Relaxed point defects in MgZnAl2Ga2Te2Se6 (C2)

Each is one defect in a periodic cell, named by the atoms that it adds and removes. Nearby atoms may have rearranged, and its site needn't be the most stable one. Unless it was free, the lattice is the bulk crystal's, which may come from another functional.

Ga in place of one Mg atom (Al16Ga17Mg7Se48Te16Zn8, charge +1), relaxed in r2SCAN+rVV10:
112
Lattice="8.089 -11.0412 8.0454 8.089 11.0412 8.0454 -8.2416 -11.0412 8.118" pbc="T T T"
Se 0.002 -1.341 2.06
Zn -0.026 -5.348 4.03
Se 2.089 -4.017 3.951
Se -2.131 -3.991 4.084
Se 1.941 1.529 4.092
Se -0.067 -1.414 5.794
Se 4.008 4.07 5.843
Se -4.139 -6.925 5.898
Se 4.015 -6.945 5.879
Ga 2.04 -2.613 5.918
Se -0.013 -6.806 6.049
Se 4.073 -1.282 6.024
Te 1.999 -9.401 7.921
Te 6.065 -3.856 7.909
Te -2.082 -3.83 7.946
Te 1.966 1.624 7.933
Te 6.064 7.132 7.854
Te -6.192 -9.446 7.986
Al 8.09 -5.469 8.045
Mg 8.09 -0.17 8.045
Al 8.09 5.522 8.045
Ga 8.088 11.038 8.045
Mg -4.141 -5.631 8.093
Mg 3.989 -5.632 8.07
Al -0.075 -5.477 8.081
Mg -0.076 -0.212 8.082
Al 4.008 0.033 8.068
Mg 3.997 5.332 8.056
Te -2.15 -9.4 8.245
Te 6.04 -9.441 8.182
Te 1.93 -3.828 8.219
Te 6.034 1.644 8.209
Ga 5.975 -13.694 10.112
Se 3.952 -12.351 10.099
Se -0.141 -6.807 10.113
Se 7.997 -6.804 10.075
Se 3.937 -1.289 10.105
Se 8.021 4.211 10.084
Ga -2.176 -13.686 10.227
Se -4.226 -12.357 10.154
Ga 1.893 -8.149 10.204
Ga 10.044 -8.097 10.191
Ga 5.977 -2.618 10.193
Ga 10.058 2.877 10.167
Se -0.078 -12.475 10.285
Se -4.166 -6.944 10.284
Se 3.985 -6.924 10.265
Se 8.085 -1.429 10.26
Se 4.003 4.082 10.276
Se -0.086 -1.413 10.369
Se 2.014 -15.041 12.032
Al 8.058 -10.889 12.041
Se -2.068 -9.526 12.046
Se 6.08 -9.512 11.993
Se 10.162 -4.018 11.995
Se 6.083 1.508 12.028
Al -4.189 -16.47 12.138
Zn -0.097 -16.373 12.112
Al 3.976 -16.449 12.091
Zn -4.174 -10.853 12.141
Al -0.112 -10.946 12.116
Zn 3.972 -10.857 12.104
Al 3.96 -5.408 12.118
Al 12.125 -5.428 12.071
Zn -0.123 -5.349 12.131
Zn 8.034 -5.33 12.097
Se 1.98 -3.989 12.077
Al 8.047 0.095 12.092
Zn 3.968 0.183 12.102
Zn 12.112 0.188 12.067
Se -2.226 -15.061 12.212
Se 1.854 -9.535 12.18
Se -2.239 -4.02 12.21
Se 5.922 -4.001 12.176
Se 1.858 1.525 12.212
Se 10.005 1.512 12.161
Se -0.149 -12.471 13.948
Se 3.934 -6.96 13.932
Se 8.013 -1.436 13.923
Ga 1.96 -13.658 14.015
Ga -2.122 -8.163 14.042
Ga 6.045 -8.153 14.002
Ga 10.112 -2.645 13.981
Ga 6.043 2.892 14.005
Se -0.062 -17.846 14.135
Se 3.998 -12.328 14.103
Se -0.086 -6.829 14.125
Se 8.075 -6.814 14.089
Ga 1.963 -2.655 14.097
Se -0.155 -1.343 14.103
Se 3.983 -1.31 14.109
Se 12.161 -1.316 14.054
Te 1.903 -9.399 16.001
Te 5.984 -3.887 15.993
Al 3.931 -11.008 16.141
Al 8.014 -5.496 16.127
Mg 8.013 -0.164 16.127
Al 12.066 -0.035 16.095
Mg 3.941 -5.71 16.153
Al 3.963 -0.036 16.159
Te 1.872 -14.894 16.302
Te 5.972 -9.415 16.277
Te 10.041 -3.885 16.262
Te 1.874 -3.909 16.356
Se 3.863 -12.324 18.185
Se 7.95 -6.815 18.166
Ga 5.897 -13.655 18.29
Ga 9.982 -8.152 18.252
Se 3.927 -6.97 18.366
Se 5.995 -9.511 20.113
Al 7.966 -10.889 20.213
Ga 5.983 -8.099 22.062

Al in place of one Mg atom (Al17Ga16Mg7Se48Te16Zn8, charge +1), relaxed in r2SCAN+rVV10:
112
Lattice="8.089 -11.0412 8.0454 8.089 11.0412 8.0454 -8.2416 -11.0412 8.118" pbc="T T T"
Se -0.014 -1.334 2.057
Zn -0.025 -5.347 4.031
Se 2.089 -4.018 3.951
Se -2.133 -3.992 4.086
Se 1.941 1.529 4.095
Se -0.067 -1.415 5.796
Se 4.008 4.069 5.841
Se -4.143 -6.928 5.897
Se 4.017 -6.947 5.879
Ga 2.041 -2.613 5.917
Se -0.015 -6.806 6.049
Se 4.073 -1.281 6.023
Te 1.999 -9.4 7.921
Te 6.064 -3.856 7.909
Te -2.083 -3.832 7.947
Te 1.966 1.626 7.934
Te 6.061 7.129 7.856
Te -6.208 -9.457 7.995
Al 8.09 -5.467 8.045
Mg 8.09 -0.169 8.045
Al 8.088 10.998 8.045
Mg -4.144 -5.635 8.092
Mg 3.99 -5.635 8.07
Al -0.075 -5.477 8.081
Mg -0.076 -0.21 8.081
Al 4.008 0.034 8.066
Mg 3.992 5.329 8.054
Te 6.056 -9.455 8.171
Te -2.15 -9.398 8.244
Te 1.93 -3.829 8.218
Te 6.034 1.644 8.208
Ga 5.961 -13.7 10.114
Se 3.945 -12.349 10.101
Se -0.14 -6.807 10.113
Se 7.994 -6.802 10.076
Se 3.937 -1.289 10.103
Se 8.021 4.212 10.084
Ga -2.177 -13.683 10.227
Se -4.226 -12.354 10.151
Ga 1.895 -8.148 10.203
Ga 10.039 -8.097 10.193
Ga 5.977 -2.617 10.192
Ga 10.058 2.878 10.167
Se -0.078 -12.475 10.285
Se -4.17 -6.946 10.284
Se 3.989 -6.927 10.265
Se 8.084 -1.428 10.259
Se 4.003 4.082 10.276
Se -0.086 -1.414 10.366
Se 2.014 -15.04 12.032
Al 8.059 -10.887 12.046
Se -2.068 -9.525 12.045
Se 6.08 -9.513 11.994
Se 10.163 -4.016 11.995
Se 6.083 1.51 12.026
Al -4.189 -16.47 12.139
Al 3.973 -16.451 12.093
Zn -0.098 -16.371 12.113
Zn -4.173 -10.852 12.14
Al -0.112 -10.946 12.116
Zn 3.97 -10.855 12.106
Al 3.962 -5.41 12.115
Al 12.124 -5.429 12.069
Zn -0.124 -5.348 12.129
Zn 8.035 -5.328 12.097
Se 1.982 -3.99 12.075
Al 8.047 0.095 12.092
Zn 3.969 0.184 12.099
Zn 12.111 0.188 12.068
Se -2.226 -15.06 12.211
Se 1.853 -9.533 12.18
Se -2.241 -4.02 12.21
Se 5.922 -4.001 12.175
Se 1.857 1.525 12.212
Se 10.005 1.513 12.161
Se -0.148 -12.47 13.948
Se 3.934 -6.96 13.932
Se 8.012 -1.435 13.923
Ga 1.96 -13.659 14.016
Ga -2.122 -8.163 14.041
Ga 6.044 -8.152 14.002
Ga 10.113 -2.642 13.982
Ga 6.041 2.893 14.005
Se -0.059 -17.844 14.134
Se 3.997 -12.327 14.104
Se -0.086 -6.828 14.124
Se 8.075 -6.813 14.088
Ga 1.977 -2.66 14.094
Se -0.139 -1.336 14.106
Se 3.99 -1.307 14.108
Se 12.16 -1.313 14.057
Te 1.904 -9.398 16.001
Te 5.984 -3.886 15.995
Al 3.932 -11.007 16.142
Al 8.014 -5.496 16.127
Mg 8.013 -0.162 16.127
Al 12.068 -0.03 16.098
Mg 3.944 -5.712 16.154
Al -0.151 -5.52 16.163
Al 3.961 -0.029 16.155
Te 1.872 -14.894 16.302
Te 5.972 -9.414 16.277
Te 10.041 -3.885 16.261
Te 1.876 -3.91 16.354
Se 3.862 -12.324 18.185
Se 7.949 -6.814 18.166
Ga 5.896 -13.655 18.29
Ga 9.982 -8.151 18.252
Se 3.927 -6.971 18.366
Se 5.995 -9.511 20.111
Al 7.965 -10.888 20.208
Ga 5.987 -8.099 22.06

Zn in place of one Al atom (Al15Ga16Mg8Se48Te16Zn9, charge -1), relaxed in r2SCAN+rVV10:
112
Lattice="8.089 -11.0412 8.0454 8.089 11.0412 8.0454 -8.2416 -11.0412 8.118" pbc="T T T"
Se -0.015 -1.433 2.206
Al 4.046 -5.43 4.033
Zn -0.034 -5.347 4.042
Se 2.082 -4.016 3.96
Zn 4.043 0.171 4.023
Se -2.156 -4.024 4.12
Se 1.936 1.485 4.117
Se -4.161 -6.952 5.898
Se 4.024 -6.964 5.853
Se -0.074 -1.448 5.871
Se 4.016 4.081 5.854
Ga -2.055 -8.141 5.969
Se -0.011 -6.817 6.048
Ga 2.039 -2.639 5.951
Se 4.067 -1.296 6.024
Te 1.982 -9.405 7.923
Te -2.112 -3.895 7.939
Te 6.079 -3.848 7.887
Te 1.984 1.63 7.918
Te 6.061 7.155 7.904
Te -6.187 -9.388 7.975
Mg 8.089 -0.22 8.045
Al 8.089 5.541 8.045
Al -4.176 -11.008 8.109
Al 4.023 -11.007 8.053
Mg -4.223 -5.661 8.108
Mg 4.074 -5.662 8.056
Al -0.076 -5.49 8.082
Mg -0.075 -0.179 8.081
Al 4.005 0.007 8.071
Mg 4.002 5.342 8.067
Te -2.133 -9.407 8.238
Te 6.037 -9.39 8.186
Te 1.963 -3.898 8.223
Te 6.043 1.617 8.2
Se -4.219 -12.346 10.136
Se 3.945 -12.333 10.089
Se 7.995 -6.854 10.117
Se -0.145 -6.823 10.112
Se 3.933 -1.298 10.11
Se 8.025 4.217 10.079
Ga -2.189 -13.692 10.224
Ga 5.974 -13.677 10.186
Ga 1.901 -8.146 10.195
Ga 10.009 -8.13 10.196
Ga 5.963 -2.672 10.154
Ga 10.058 2.871 10.165
Se -0.091 -12.477 10.286
Se -4.183 -6.96 10.31
Se 4.001 -6.949 10.266
Se -0.085 -1.444 10.292
Se 8.064 -1.438 10.272
Se 3.993 4.077 10.275
Se 2.006 -15.06 12.036
Se 6.09 -9.542 12.021
Se 2.006 -4.023 12.045
Se 10.167 -4.027 12.006
Se 6.084 1.509 12.038
Al 3.956 -16.469 12.106
Al -0.108 -10.951 12.124
Zn 3.974 -10.867 12.104
Al 8.057 -10.948 12.091
Se -2.074 -9.54 12.056
Al 3.981 -5.429 12.105
Zn 8.046 -5.386 12.052
Zn -0.117 -5.348 12.117
Al 8.044 0.091 12.087
Zn 3.965 0.175 12.098
Zn -0.109 -16.426 12.15
Se -2.23 -15.069 12.203
Se 1.855 -9.536 12.173
Se -2.231 -4.018 12.206
Se 5.933 -4.02 12.176
Se 1.848 1.498 12.189
Se 10.014 1.499 12.155
Se -0.139 -12.484 13.937
Se 3.935 -6.969 13.934
Se 8.019 -1.44 13.922
Ga -2.124 -8.167 14.045
Ga 6.047 -8.165 14.007
Ga 1.961 -2.633 14.023
Ga 10.123 -2.647 13.983
Se -0.145 -1.437 13.957
Se -0.063 -17.889 14.088
Ga 1.971 -13.706 14.053
Se 4 -12.334 14.096
Se -0.093 -6.819 14.127
Se 8.071 -6.82 14.1
Se 3.988 -1.287 14.115
Se 12.15 -1.299 14.069
Te 1.894 -9.423 16.007
Te 5.991 -3.887 15.983
Al 3.93 -11.034 16.137
Mg 3.937 -5.7 16.141
Al 8.012 -5.509 16.126
Mg 8.014 -0.171 16.126
Zn -0.151 -16.54 16.162
Mg -0.151 -0.15 16.163
Te 1.861 -14.889 16.315
Te 5.955 -9.413 16.287
Te 1.878 -3.889 16.302
Te 10.036 -3.889 16.266
Se 3.867 -12.344 18.181
Ga 9.976 -8.168 18.247
Se 7.95 -6.825 18.15
Ga 5.897 -13.684 18.26
Se 3.912 -6.957 18.354
Se 6.003 -9.555 20.091
Al 3.89 -16.471 20.178
Zn 3.895 -10.871 20.179
Al 7.969 -10.948 20.166
Ga 6.015 -8.127 22.057
